Relaxed structures from a DFT study of C on O's site next to N on O's site in HfO2 (P21/c)

They can include metastable forms and reference structures, such as a clean host or a free molecule. Learned potentials proposed many of the starting structures, and made any amorphous part.

A periodic cell (CHf48NO94, charge +3), relaxed in HSE06:
144
Lattice="-4.2463 10.3485 -5.2284 4.2463 10.3485 5.2284 11.134 -5.1742 -5.2284" pbc="T T T"
Hf 7.753 7.626 -9.042
O 6.41 6.476 -7.855
O 6.719 9.09 -7.756
O 6.617 3.911 -7.699
O 3.421 6.884 -7.053
O 8.476 1.871 -6.952
C 9.202 5.99 -6.976
Hf -0.003 7.985 -6.76
Hf 5.085 8.034 -6.769
N 9.167 4.847 -6.728
Hf 7.329 0.225 -6.309
Hf 2.214 5.386 -6.333
Hf 2.207 10.568 -6.327
Hf 7.351 10.551 -6.321
Hf 6.948 5.31 -6.187
O 9.077 -0.816 -6.072
O 3.959 4.312 -6.023
O 9.025 9.35 -6.004
O -1.183 9.506 -6.039
O 3.936 9.502 -6.047
O 10.926 1.322 -5.369
O 5.778 11.681 -5.365
O 10.883 -3.833 -5.327
O 5.76 1.341 -5.33
O 0.643 6.509 -5.346
O 5.638 6.534 -5.296
O 10.916 6.563 -5.297
O 0.645 11.667 -5.335
O 10.889 11.682 -5.337
O 11.139 3.869 -5.172
O 6.193 3.84 -5.067
O 1.136 9.026 -5.136
O 6.245 9.01 -5.127
O 8.069 6.051 -4.603
O 8.095 11.212 -4.454
O 8.071 0.869 -4.417
O 2.914 6.03 -4.416
O -2.18 11.235 -4.379
O 2.969 11.228 -4.445
Hf 9.785 -0.186 -4.163
Hf -0.441 10.133 -4.17
Hf 4.572 4.946 -4.058
Hf 4.677 10.137 -4.145
Hf 9.797 10.124 -4.133
Hf 9.798 15.287 -4.145
Hf 9.837 5.052 -4.037
Hf 6.892 2.358 -3.672
Hf 12.012 2.367 -3.711
Hf 1.788 7.572 -3.724
Hf 6.888 7.564 -3.673
Hf 12.055 7.571 -3.679
Hf 1.813 12.718 -3.716
Hf 6.883 12.711 -3.727
Hf 12.025 12.725 -3.705
O 8.605 3.526 -3.506
O -1.567 8.526 -3.522
O 8.647 -1.718 -3.437
O 3.447 3.45 -3.374
O 3.502 8.633 -3.422
O 8.61 8.626 -3.399
O 3.505 13.814 -3.411
O 8.605 13.787 -3.43
O -1.66 13.76 -3.316
O 10.444 1.269 -2.751
O 5.32 1.25 -2.714
O 0.199 6.445 -2.728
O 5.323 6.419 -2.705
O 10.457 6.435 -2.695
O 0.239 11.63 -2.724
O 5.316 11.591 -2.735
O 10.464 11.585 -2.716
O 5.338 16.781 -2.725
O 5.821 -1.257 -2.513
O 0.678 3.934 -2.516
O 5.777 3.901 -2.478
O 10.932 3.939 -2.508
O 0.694 9.107 -2.518
O 5.812 9.068 -2.502
O 10.928 9.085 -2.5
O 0.712 14.303 -2.491
O 5.822 14.262 -2.512
O 7.675 6.828 -1.865
O 2.489 1.706 -1.795
O 7.653 1.728 -1.832
O 12.768 1.685 -1.842
O 2.518 6.874 -1.829
O 12.765 6.902 -1.801
O 7.617 12.026 -1.84
O 2.52 12.069 -1.802
O 2.518 17.266 -1.8
Hf -0.821 7.873 -1.631
Hf -0.899 2.807 -1.55
Hf 4.22 2.773 -1.502
Hf 9.368 2.806 -1.538
Hf 4.229 7.961 -1.52
Hf 9.352 7.987 -1.509
Hf 9.288 13.085 -1.543
Hf -0.726 13.243 -1.498
Hf 4.25 13.152 -1.528
Hf 1.326 0.201 -1.08
Hf 1.365 5.378 -1.097
Hf 6.455 5.371 -1.076
Hf 11.605 5.392 -1.052
Hf 6.434 10.544 -1.075
Hf 1.36 10.576 -1.086
Hf 1.37 15.781 -1.067
O 8.18 4.289 -0.808
O 13.313 4.29 -0.775
O 3.017 9.444 -0.788
O 8.155 9.454 -0.786
O 3.067 14.664 -0.804
O 3.032 4.258 -0.748
O 4.87 6.483 -0.099
O 10.036 6.516 -0.099
O 4.865 11.662 -0.109
O 0.234 3.841 0.079
O 5.356 3.834 0.133
O 10.494 3.845 0.1
O 5.346 9.004 0.113
O 10.499 9.038 0.104
O 0.272 14.23 0.116
O 5.379 14.176 0.098
O 0.243 19.368 0.138
O 2.068 6.033 0.808
O 7.209 6.06 0.791
O 12.361 6.055 0.82
O 2.044 11.189 0.818
O 7.198 11.232 0.791
O 2.058 16.366 0.85
Hf 3.793 4.965 1.098
Hf 8.923 4.964 1.083
Hf 3.779 10.125 1.098
Hf 8.908 10.133 1.089
Hf 3.813 15.302 1.062
Hf 6.021 7.548 1.53
Hf 11.142 7.556 1.525
Hf 5.992 12.699 1.532
O 2.572 8.637 1.816
O 7.734 8.641 1.82
O 2.638 13.787 1.789
O 4.448 6.436 2.508
O 4.428 11.599 2.512
O 4.903 9.092 2.735
Hf 3.346 7.96 3.695

A periodic cell (CHf48NO94, charge +2, net moment 1 μB), relaxed in HSE06:
144
Lattice="-4.2463 10.3485 -5.2284 4.2463 10.3485 5.2284 11.134 -5.1742 -5.2284" pbc="T T T"
Hf 7.736 7.596 -9.016
O 6.311 6.462 -7.907
O 6.617 3.905 -7.728
O 6.716 9.072 -7.739
O 3.406 6.89 -7.05
O 8.478 1.857 -6.962
C 9.079 6.039 -6.912
Hf 5.058 2.749 -6.769
Hf -0.008 7.989 -6.754
Hf 5.083 8.022 -6.758
N 9.195 4.849 -6.615
Hf 7.334 0.226 -6.315
Hf 7.026 5.329 -6.264
Hf 2.215 5.388 -6.327
Hf 7.353 10.546 -6.316
Hf 2.207 10.573 -6.327
O 9.079 -0.824 -6.069
O 3.953 4.309 -6.03
O 9.027 9.348 -6.007
O -1.183 9.508 -6.031
O 3.931 9.498 -6.041
O 10.915 1.331 -5.363
O 5.779 11.682 -5.364
O 10.885 -3.838 -5.336
O 5.761 1.334 -5.337
O 0.643 6.511 -5.342
O 5.669 6.539 -5.31
O 10.945 6.558 -5.287
O 0.644 11.673 -5.343
O 10.889 11.678 -5.34
O 6.216 3.833 -5.089
O 1.131 9.029 -5.127
O 6.242 9.018 -5.118
O 8.043 6.035 -4.5
O 8.096 11.21 -4.451
O 8.07 0.862 -4.421
O 2.93 6.035 -4.42
O -2.188 11.227 -4.373
O 2.973 11.232 -4.448
Hf 9.785 -0.192 -4.16
Hf 9.786 15.287 -4.152
Hf 4.61 4.951 -4.089
Hf 9.82 5.053 -4.075
Hf -0.44 10.143 -4.145
Hf 4.677 10.136 -4.141
Hf 9.801 10.117 -4.139
Hf 6.897 2.367 -3.691
Hf 12.009 2.371 -3.71
Hf 1.784 7.567 -3.717
Hf 6.89 7.553 -3.679
Hf 12.056 7.566 -3.684
Hf 1.816 12.72 -3.716
Hf 6.885 12.71 -3.725
Hf 12.026 12.726 -3.705
O 8.63 3.492 -3.514
O -1.578 8.549 -3.504
O 8.638 -1.714 -3.432
O 3.462 3.459 -3.386
O 3.501 8.634 -3.419
O 8.611 8.629 -3.396
O 3.511 13.818 -3.408
O 8.6 13.789 -3.432
O -1.669 13.749 -3.327
O 5.323 1.255 -2.722
O 10.449 1.255 -2.744
O 5.322 6.42 -2.708
O 10.449 6.43 -2.706
O 0.19 6.46 -2.721
O 0.285 11.619 -2.74
O 5.32 11.597 -2.734
O 10.464 11.585 -2.722
O 5.331 16.782 -2.726
O 5.815 -1.255 -2.509
O 0.678 3.94 -2.508
O 5.79 3.908 -2.488
O 10.929 3.937 -2.508
O 0.711 9.1 -2.515
O 5.805 9.079 -2.495
O 10.933 9.085 -2.501
O 0.702 14.286 -2.498
O 5.825 14.265 -2.509
O 2.496 1.712 -1.796
O 7.651 1.73 -1.834
O 12.769 1.687 -1.833
O 2.52 6.874 -1.825
O 7.653 6.862 -1.828
O 12.764 6.9 -1.802
O 7.623 12.032 -1.835
O 2.537 12.068 -1.798
O 2.513 17.263 -1.795
Hf -0.841 7.938 -1.606
Hf -0.896 2.805 -1.548
Hf 4.225 2.785 -1.511
Hf 9.367 2.805 -1.543
Hf 4.233 7.963 -1.52
Hf 9.35 7.989 -1.511
Hf -0.754 13.194 -1.514
Hf 4.252 13.156 -1.524
Hf 1.331 0.202 -1.08
Hf 1.352 5.391 -1.092
Hf 6.455 5.377 -1.077
Hf 11.593 5.39 -1.065
Hf 6.44 10.548 -1.077
Hf 1.361 10.575 -1.087
Hf 1.358 15.764 -1.071
O 3.03 4.265 -0.754
O 8.182 4.295 -0.815
O 13.305 4.291 -0.789
O 3.03 9.449 -0.789
O 8.163 9.465 -0.786
O 3.068 14.667 -0.801
O 4.869 6.485 -0.098
O 10.027 6.515 -0.104
O 4.878 11.668 -0.108
O 0.233 3.832 0.095
O 5.357 3.837 0.126
O 10.492 3.844 0.101
O 0.068 9.034 0.083
O 5.355 9.003 0.117
O 10.499 9.034 0.106
O 0.269 14.219 0.112
O 5.377 14.184 0.107
O 0.239 19.365 0.127
O 2.063 6.03 0.812
O 7.204 6.051 0.799
O 12.344 6.052 0.812
O 2.068 11.198 0.819
O 7.201 11.233 0.798
O 2.057 16.369 0.845
Hf 3.784 4.953 1.099
Hf 8.926 4.965 1.084
Hf 3.787 10.125 1.097
Hf 8.912 10.135 1.09
Hf 3.809 15.313 1.074
Hf 6.021 7.543 1.532
Hf 11.14 7.555 1.525
Hf 6.003 12.708 1.533
O 2.584 8.63 1.813
O 7.734 8.64 1.821
O 2.638 13.792 1.793
O 4.446 6.428 2.507
O 4.438 11.603 2.51
O 4.909 9.092 2.735
Hf 3.347 7.96 3.694

A periodic cell (CHf48NO94, charge +1), relaxed in HSE06:
144
Lattice="-4.2463 10.3485 -5.2284 4.2463 10.3485 5.2284 11.134 -5.1742 -5.2284" pbc="T T T"
Hf 7.761 7.565 -9.005
O 6.305 6.454 -7.921
O 6.634 3.901 -7.73
O 6.719 9.066 -7.73
O 3.415 6.882 -7.05
O 8.484 1.822 -6.995
N 8.916 6.227 -7.031
Hf 5.078 2.761 -6.762
C 9.385 5.052 -6.808
Hf 5.102 8.005 -6.754
Hf -0.014 7.993 -6.749
Hf 7.349 0.233 -6.32
Hf 7.149 5.33 -6.282
Hf 2.219 5.386 -6.321
Hf 7.352 10.543 -6.316
Hf 2.204 10.566 -6.318
O 9.081 -0.838 -6.058
O 3.95 4.297 -6.029
O 9.018 9.343 -6.005
O -1.188 9.492 -6.023
O 3.933 9.485 -6.038
O 10.907 1.364 -5.356
O 5.782 11.678 -5.356
O 10.889 -3.844 -5.342
O 5.766 1.327 -5.341
O 0.646 6.511 -5.344
O 5.721 6.53 -5.317
O 10.919 6.554 -5.279
O 0.648 11.681 -5.343
O 10.883 11.673 -5.347
O 6.236 3.822 -5.092
O 11.203 3.885 -5.122
O 1.12 9.033 -5.126
O 6.247 9.016 -5.113
O 8.099 11.211 -4.451
O -2.158 11.265 -4.469
O 8.077 0.863 -4.424
O 2.952 6.034 -4.434
O 8.06 6.01 -4.445
O 2.977 11.231 -4.445
Hf 9.796 -0.197 -4.158
Hf 4.64 4.952 -4.11
Hf 4.679 10.129 -4.141
Hf 9.8 10.107 -4.142
Hf -0.451 10.159 -4.108
Hf 9.797 15.29 -4.144
Hf 9.807 5.041 -4.039
Hf 6.9 2.364 -3.692
Hf 11.999 2.371 -3.71
Hf 6.894 7.542 -3.682
Hf 1.779 7.559 -3.719
Hf 12.053 7.563 -3.689
Hf 1.816 12.723 -3.717
Hf 6.893 12.709 -3.715
Hf 12.009 12.712 -3.708
O 8.635 3.472 -3.475
O -1.619 8.583 -3.5
O 8.639 -1.711 -3.424
O 3.475 3.466 -3.396
O 3.514 8.623 -3.426
O 8.615 8.625 -3.393
O 3.508 13.823 -3.404
O 8.607 13.795 -3.425
O -1.675 13.785 -3.34
O 10.45 1.248 -2.734
O 5.328 1.253 -2.725
O 5.332 6.419 -2.712
O 10.457 6.433 -2.689
O 0.18 6.472 -2.725
O 0.286 11.649 -2.747
O 5.325 11.595 -2.733
O 10.453 11.581 -2.73
O 5.336 16.78 -2.723
O 5.813 -1.258 -2.506
O 0.677 3.943 -2.505
O 5.798 3.907 -2.487
O 10.928 3.93 -2.485
O 0.789 9.066 -2.541
O 5.811 9.079 -2.495
O 10.936 9.086 -2.499
O 0.686 14.284 -2.498
O 5.821 14.261 -2.502
O 2.511 1.704 -1.831
O 7.649 1.721 -1.824
O 12.773 1.679 -1.838
O 2.535 6.855 -1.838
O 7.656 6.867 -1.816
O 12.775 6.891 -1.806
O 7.635 12.034 -1.834
O 2.53 12.059 -1.801
O 2.512 17.254 -1.804
Hf -0.886 8.072 -1.601
Hf -0.889 2.804 -1.544
Hf 4.222 2.796 -1.516
Hf 9.361 2.798 -1.528
Hf 4.224 7.971 -1.526
Hf 9.356 7.99 -1.506
Hf -0.789 13.169 -1.533
Hf 4.237 13.153 -1.52
Hf 1.341 0.206 -1.098
Hf 1.325 5.418 -1.097
Hf 6.456 5.382 -1.077
Hf 11.599 5.391 -1.057
Hf 1.303 10.565 -1.1
Hf 6.444 10.552 -1.082
Hf 1.35 15.756 -1.079
O 3.019 4.269 -0.761
O 8.182 4.296 -0.805
O 13.302 4.285 -0.782
O 3.01 9.444 -0.789
O 8.164 9.465 -0.786
O 3.061 14.664 -0.798
O 4.875 6.494 -0.104
O 10.029 6.513 -0.097
O 4.881 11.672 -0.113
O 0.238 3.828 0.106
O 5.355 3.846 0.125
O 10.492 3.844 0.115
O 5.35 9.012 0.112
O 10.498 9.028 0.112
O 0.261 14.211 0.109
O 5.37 14.192 0.111
O 0.237 19.364 0.12
O 2.067 6.053 0.799
O 7.207 6.054 0.802
O 12.35 6.055 0.813
O 2.063 11.209 0.802
O 7.207 11.237 0.787
O 2.057 16.379 0.827
Hf 3.776 4.957 1.089
Hf 8.929 4.967 1.092
Hf 3.772 10.128 1.082
Hf 8.916 10.136 1.089
Hf 3.806 15.326 1.086
Hf 6.017 7.547 1.529
Hf 11.147 7.556 1.532
Hf 6.01 12.715 1.524
O 2.571 8.643 1.818
O 7.73 8.647 1.823
O 2.632 13.803 1.8
O 4.444 6.431 2.499
O 4.44 11.607 2.498
O 4.904 9.088 2.723
Hf 3.345 7.964 3.69

A periodic cell (CHf48NO94, charge +3), relaxed in DD-r2SCAN (22% exact exchange):
144
Lattice="-4.2408 10.328 -5.2028 4.2408 10.328 5.2028 11.0645 -5.164 -5.2028" pbc="T T T"
Hf 7.689 7.613 -8.998
O 6.346 6.464 -7.814
O 6.571 3.906 -7.666
O 6.674 9.074 -7.719
O 3.369 6.895 -6.997
O 8.402 1.888 -6.9
C 9.131 5.975 -6.946
N 9.11 4.836 -6.695
Hf -0.019 7.968 -6.725
Hf 5.043 8.016 -6.733
Hf 7.276 0.224 -6.277
Hf 2.185 5.374 -6.301
Hf 2.179 10.546 -6.296
Hf 7.295 10.53 -6.288
Hf 6.894 5.298 -6.157
O 9.032 -0.792 -6.06
O 3.942 4.331 -6.013
O 8.974 9.344 -5.986
O -1.18 9.508 -6.026
O 3.917 9.507 -6.035
O 10.808 -3.822 -5.295
O 5.712 1.34 -5.298
O 10.851 1.326 -5.335
O 0.62 6.501 -5.314
O 5.592 6.523 -5.263
O 10.842 6.554 -5.267
O 0.623 11.648 -5.304
O 5.729 11.661 -5.331
O 10.814 11.662 -5.304
O 11.083 3.866 -5.149
O 1.123 9.009 -5.113
O 6.208 8.991 -5.104
O 6.151 3.828 -5.044
O 8.011 6.032 -4.57
O 8.007 0.849 -4.376
O 2.871 5.997 -4.372
O 2.929 11.186 -4.403
O 8.03 11.173 -4.413
O -2.191 11.199 -4.346
Hf 9.729 -0.182 -4.141
Hf -0.448 10.117 -4.148
Hf 4.645 10.122 -4.122
Hf 9.741 10.109 -4.109
Hf 9.741 15.263 -4.122
Hf 4.539 4.94 -4.035
Hf 9.78 5.046 -4.018
Hf 6.847 2.357 -3.653
Hf 11.942 2.368 -3.693
Hf 1.768 7.562 -3.705
Hf 6.844 7.554 -3.655
Hf 11.986 7.561 -3.661
Hf 1.794 12.698 -3.697
Hf 6.839 12.691 -3.707
Hf 11.955 12.706 -3.685
O 8.565 3.506 -3.503
O -1.559 8.498 -3.517
O 8.613 -1.735 -3.437
O 3.439 3.42 -3.378
O 3.491 8.596 -3.424
O 8.572 8.593 -3.395
O 8.57 13.742 -3.429
O 3.495 13.768 -3.41
O -1.649 13.722 -3.313
O 5.282 1.247 -2.696
O 10.38 1.265 -2.73
O 0.186 6.431 -2.708
O 5.284 6.406 -2.685
O 10.394 6.422 -2.676
O 0.229 11.607 -2.708
O 5.277 11.569 -2.714
O 10.401 11.564 -2.696
O 5.299 16.748 -2.705
O 5.793 -1.25 -2.503
O 0.675 3.93 -2.507
O 5.749 3.898 -2.468
O 10.879 3.934 -2.499
O 0.687 9.093 -2.507
O 5.783 9.055 -2.492
O 10.876 9.072 -2.491
O 5.794 14.238 -2.502
O 0.709 14.278 -2.483
O 2.457 1.727 -1.767
O 7.599 1.746 -1.805
O 12.689 1.702 -1.814
O 7.62 6.833 -1.838
O 2.486 6.887 -1.799
O 12.684 6.912 -1.771
O 7.559 12.028 -1.808
O 2.487 12.07 -1.771
O 2.486 17.256 -1.77
Hf -0.824 7.859 -1.617
Hf -0.896 2.8 -1.54
Hf 4.198 2.766 -1.494
Hf 9.32 2.8 -1.527
Hf 4.207 7.944 -1.51
Hf 9.306 7.97 -1.5
Hf 4.227 13.125 -1.518
Hf 9.242 13.058 -1.532
Hf -0.721 13.216 -1.492
Hf 1.316 0.2 -1.076
Hf 1.354 5.368 -1.092
Hf 6.42 5.359 -1.068
Hf 6.399 10.522 -1.068
Hf 1.35 10.552 -1.079
Hf 1.361 15.749 -1.06
Hf 11.545 5.38 -1.047
O 3.032 4.275 -0.765
O 8.152 4.301 -0.818
O 13.26 4.304 -0.788
O 3.018 9.451 -0.803
O 8.128 9.457 -0.798
O 3.066 14.659 -0.816
O 4.841 6.476 -0.093
O 9.981 6.506 -0.093
O 4.836 11.644 -0.101
O 0.24 3.834 0.074
O 5.337 3.826 0.13
O 10.451 3.837 0.096
O 5.327 8.986 0.11
O 10.457 9.019 0.101
O 5.361 14.149 0.094
O 0.28 14.201 0.112
O 0.249 19.329 0.133
O 2.046 6.003 0.822
O 7.163 6.029 0.808
O 12.288 6.023 0.836
O 2.02 11.145 0.836
O 7.15 11.189 0.809
O 2.038 16.317 0.867
Hf 3.779 4.962 1.094
Hf 8.886 4.96 1.081
Hf 3.767 10.11 1.095
Hf 8.87 10.118 1.086
Hf 3.8 15.278 1.061
Hf 5.996 7.539 1.524
Hf 11.093 7.546 1.518
Hf 5.966 12.68 1.525
O 2.582 8.6 1.789
O 7.718 8.604 1.794
O 2.647 13.739 1.763
O 4.428 6.422 2.502
O 4.408 11.575 2.506
O 4.895 9.077 2.718
Hf 3.343 7.943 3.679

A periodic cell (CHf48NO94, charge +2, net moment 1 μB), relaxed in DD-r2SCAN (22% exact exchange):
144
Lattice="-4.2408 10.328 -5.2028 4.2408 10.328 5.2028 11.0645 -5.164 -5.2028" pbc="T T T"
Hf 7.672 7.583 -8.972
O 6.249 6.448 -7.864
O 6.568 3.899 -7.695
O 6.669 9.055 -7.703
O 3.354 6.898 -6.995
O 8.404 1.872 -6.91
C 9.011 6.029 -6.88
Hf 5.016 2.741 -6.733
Hf -0.026 7.97 -6.719
Hf 5.041 8.002 -6.723
N 9.134 4.842 -6.583
Hf 7.28 0.223 -6.284
Hf 2.185 5.375 -6.295
Hf 2.177 10.549 -6.295
Hf 7.297 10.523 -6.284
Hf 6.971 5.314 -6.232
O 9.032 -0.801 -6.056
O 3.934 4.325 -6.019
O 8.975 9.342 -5.989
O -1.181 9.507 -6.017
O 3.911 9.5 -6.03
O 10.81 -3.828 -5.304
O 5.712 1.332 -5.305
O 10.839 1.334 -5.329
O 0.619 6.501 -5.309
O 5.623 6.527 -5.277
O 10.87 6.548 -5.257
O 0.621 11.653 -5.311
O 5.729 11.661 -5.33
O 10.814 11.657 -5.308
O 6.172 3.819 -5.066
O 1.117 9.01 -5.105
O 6.204 8.997 -5.096
O 7.982 6.009 -4.463
O 8.005 0.841 -4.381
O 2.887 6.002 -4.378
O 2.933 11.19 -4.407
O 8.03 11.169 -4.41
O -2.199 11.191 -4.341
Hf 9.728 -0.189 -4.137
Hf 4.577 4.944 -4.066
Hf 9.761 5.044 -4.055
Hf -0.449 10.126 -4.123
Hf 4.645 10.12 -4.119
Hf 9.743 10.1 -4.116
Hf 9.728 15.261 -4.13
Hf 6.852 2.365 -3.672
Hf 11.938 2.371 -3.691
Hf 6.844 7.542 -3.66
Hf 1.763 7.555 -3.698
Hf 11.985 7.554 -3.665
Hf 1.796 12.698 -3.698
Hf 6.84 12.689 -3.705
Hf 11.955 12.706 -3.685
O 8.59 3.469 -3.511
O -1.571 8.52 -3.498
O 8.602 -1.732 -3.433
O 3.452 3.43 -3.388
O 3.488 8.597 -3.42
O 8.573 8.594 -3.393
O 8.563 13.742 -3.432
O 3.5 13.77 -3.408
O -1.659 13.71 -3.323
O 10.385 1.25 -2.724
O 5.284 1.251 -2.703
O 0.175 6.444 -2.701
O 5.282 6.406 -2.688
O 10.385 6.416 -2.686
O 0.274 11.595 -2.723
O 5.281 11.572 -2.714
O 10.399 11.561 -2.702
O 5.292 16.747 -2.706
O 5.786 -1.249 -2.5
O 0.674 3.934 -2.5
O 5.761 3.902 -2.479
O 10.875 3.93 -2.5
O 0.704 9.084 -2.505
O 5.776 9.064 -2.486
O 10.879 9.07 -2.493
O 5.796 14.24 -2.5
O 0.7 14.26 -2.49
O 2.464 1.729 -1.769
O 7.596 1.746 -1.806
O 12.689 1.702 -1.806
O 2.488 6.882 -1.796
O 7.596 6.868 -1.8
O 12.683 6.908 -1.773
O 7.565 12.032 -1.805
O 2.504 12.068 -1.768
O 2.481 17.25 -1.766
Hf -0.844 7.922 -1.592
Hf -0.895 2.797 -1.538
Hf 4.202 2.776 -1.503
Hf 9.318 2.796 -1.533
Hf 4.21 7.945 -1.511
Hf 9.302 7.97 -1.502
Hf 4.228 13.127 -1.514
Hf -0.748 13.167 -1.507
Hf 1.32 0.199 -1.075
Hf 1.339 5.379 -1.087
Hf 6.419 5.364 -1.07
Hf 11.532 5.377 -1.06
Hf 6.404 10.525 -1.07
Hf 1.349 10.55 -1.08
Hf 1.349 15.732 -1.065
O 3.027 4.278 -0.769
O 8.154 4.307 -0.826
O 13.252 4.304 -0.802
O 3.029 9.454 -0.803
O 8.135 9.467 -0.799
O 3.066 14.66 -0.814
O 4.839 6.475 -0.091
O 9.972 6.504 -0.098
O 4.847 11.648 -0.101
O 0.238 3.824 0.089
O 5.337 3.827 0.122
O 10.448 3.835 0.096
O 0.079 9.019 0.079
O 5.336 8.984 0.113
O 10.455 9.014 0.102
O 0.276 14.19 0.108
O 5.358 14.155 0.102
O 0.244 19.325 0.122
O 2.041 5.999 0.826
O 7.158 6.018 0.816
O 12.271 6.019 0.828
O 2.044 11.154 0.836
O 7.153 11.189 0.814
O 2.036 16.32 0.86
Hf 3.77 4.948 1.094
Hf 8.888 4.959 1.081
Hf 3.774 10.109 1.094
Hf 8.873 10.118 1.087
Hf 3.795 15.287 1.071
Hf 5.995 7.532 1.526
Hf 11.09 7.544 1.518
Hf 5.976 12.687 1.526
O 2.592 8.592 1.786
O 7.716 8.602 1.796
O 2.647 13.744 1.767
O 4.427 6.413 2.501
O 4.417 11.577 2.504
O 4.9 9.075 2.717
Hf 3.343 7.942 3.678

A periodic cell (CHf48NO94, charge +1), relaxed in DD-r2SCAN (22% exact exchange):
144
Lattice="-4.2408 10.328 -5.2028 4.2408 10.328 5.2028 11.0645 -5.164 -5.2028" pbc="T T T"
Hf 7.697 7.551 -8.959
O 6.238 6.442 -7.88
O 6.585 3.897 -7.698
O 6.672 9.05 -7.695
N 8.843 6.226 -6.996
O 3.362 6.893 -6.996
O 8.411 1.838 -6.945
C 9.308 5.048 -6.779
Hf 5.036 2.755 -6.727
Hf -0.032 7.975 -6.715
Hf 5.058 7.988 -6.72
Hf 7.294 0.23 -6.289
Hf 7.09 5.319 -6.251
Hf 2.189 5.374 -6.291
Hf 2.174 10.544 -6.287
Hf 7.295 10.522 -6.285
O 9.033 -0.815 -6.046
O 3.929 4.314 -6.019
O 8.966 9.34 -5.989
O -1.185 9.494 -6.012
O 3.911 9.489 -6.026
O 10.813 -3.834 -5.311
O 5.717 1.327 -5.31
O 10.83 1.366 -5.326
O 0.621 6.502 -5.312
O 5.67 6.523 -5.283
O 0.623 11.661 -5.312
O 5.731 11.659 -5.324
O 10.807 11.653 -5.316
O 10.844 6.543 -5.25
O 6.192 3.812 -5.07
O 11.138 3.88 -5.105
O 1.105 9.015 -5.103
O 6.207 8.999 -5.091
O 8.013 0.844 -4.386
O 2.908 6.003 -4.393
O 7.996 5.985 -4.405
O -2.17 11.229 -4.439
O 2.936 11.191 -4.405
O 8.033 11.172 -4.411
Hf 9.739 -0.192 -4.137
Hf 4.606 4.947 -4.088
Hf -0.46 10.143 -4.087
Hf 4.646 10.115 -4.12
Hf 9.742 10.092 -4.12
Hf 9.739 15.266 -4.123
Hf 9.748 5.036 -4.018
Hf 6.855 2.364 -3.674
Hf 11.927 2.373 -3.693
Hf 1.759 7.549 -3.702
Hf 6.848 7.533 -3.663
Hf 11.982 7.553 -3.671
Hf 1.795 12.704 -3.7
Hf 6.847 12.69 -3.696
Hf 11.938 12.693 -3.691
O 8.595 3.45 -3.472
O -1.608 8.55 -3.499
O 8.601 -1.725 -3.425
O 3.463 3.439 -3.399
O 3.501 8.588 -3.427
O 8.577 8.591 -3.391
O 8.569 13.749 -3.426
O 3.497 13.777 -3.404
O -1.666 13.747 -3.338
O 10.385 1.245 -2.716
O 5.288 1.251 -2.707
O 5.291 6.406 -2.693
O 10.393 6.421 -2.67
O 0.164 6.46 -2.706
O 0.276 11.626 -2.731
O 5.285 11.573 -2.713
O 10.389 11.56 -2.71
O 5.296 16.748 -2.704
O 5.783 -1.251 -2.497
O 0.673 3.939 -2.498
O 5.768 3.904 -2.478
O 10.874 3.925 -2.479
O 0.78 9.054 -2.529
O 5.781 9.066 -2.487
O 10.882 9.072 -2.491
O 5.793 14.238 -2.494
O 0.682 14.258 -2.491
O 2.479 1.723 -1.806
O 7.593 1.739 -1.797
O 12.692 1.696 -1.812
O 2.504 6.864 -1.812
O 7.598 6.876 -1.788
O 12.693 6.9 -1.778
O 7.577 12.035 -1.804
O 2.5 12.058 -1.773
O 2.479 17.242 -1.776
Hf -0.886 8.049 -1.593
Hf -0.888 2.797 -1.535
Hf 4.199 2.788 -1.508
Hf 9.313 2.791 -1.519
Hf 4.202 7.954 -1.517
Hf 9.307 7.973 -1.497
Hf -0.788 13.14 -1.527
Hf 4.215 13.126 -1.512
Hf 1.331 0.205 -1.095
Hf 1.314 5.405 -1.092
Hf 6.419 5.37 -1.071
Hf 11.537 5.38 -1.052
Hf 1.296 10.544 -1.094
Hf 6.408 10.531 -1.076
Hf 1.339 15.722 -1.074
O 3.016 4.281 -0.775
O 8.154 4.309 -0.819
O 13.248 4.299 -0.797
O 3.009 9.448 -0.803
O 8.137 9.469 -0.799
O 3.058 14.658 -0.812
O 4.845 6.486 -0.098
O 9.973 6.505 -0.091
O 4.85 11.652 -0.107
O 0.244 3.82 0.101
O 5.335 3.839 0.12
O 10.447 3.836 0.109
O 5.332 8.994 0.107
O 10.455 9.011 0.106
O 0.266 14.181 0.104
O 5.351 14.164 0.105
O 0.243 19.325 0.113
O 2.043 6.024 0.811
O 7.159 6.022 0.817
O 12.276 6.024 0.828
O 2.039 11.167 0.819
O 7.159 11.196 0.803
O 2.035 16.328 0.842
Hf 3.762 4.953 1.084
Hf 8.89 4.963 1.087
Hf 3.76 10.113 1.078
Hf 8.877 10.121 1.085
Hf 3.791 15.301 1.082
Hf 5.991 7.537 1.521
Hf 11.096 7.547 1.525
Hf 5.983 12.696 1.516
O 2.577 8.608 1.791
O 7.712 8.61 1.796
O 2.639 13.756 1.773
O 4.423 6.417 2.492
O 4.419 11.583 2.491
O 4.894 9.073 2.704
Hf 3.34 7.947 3.673
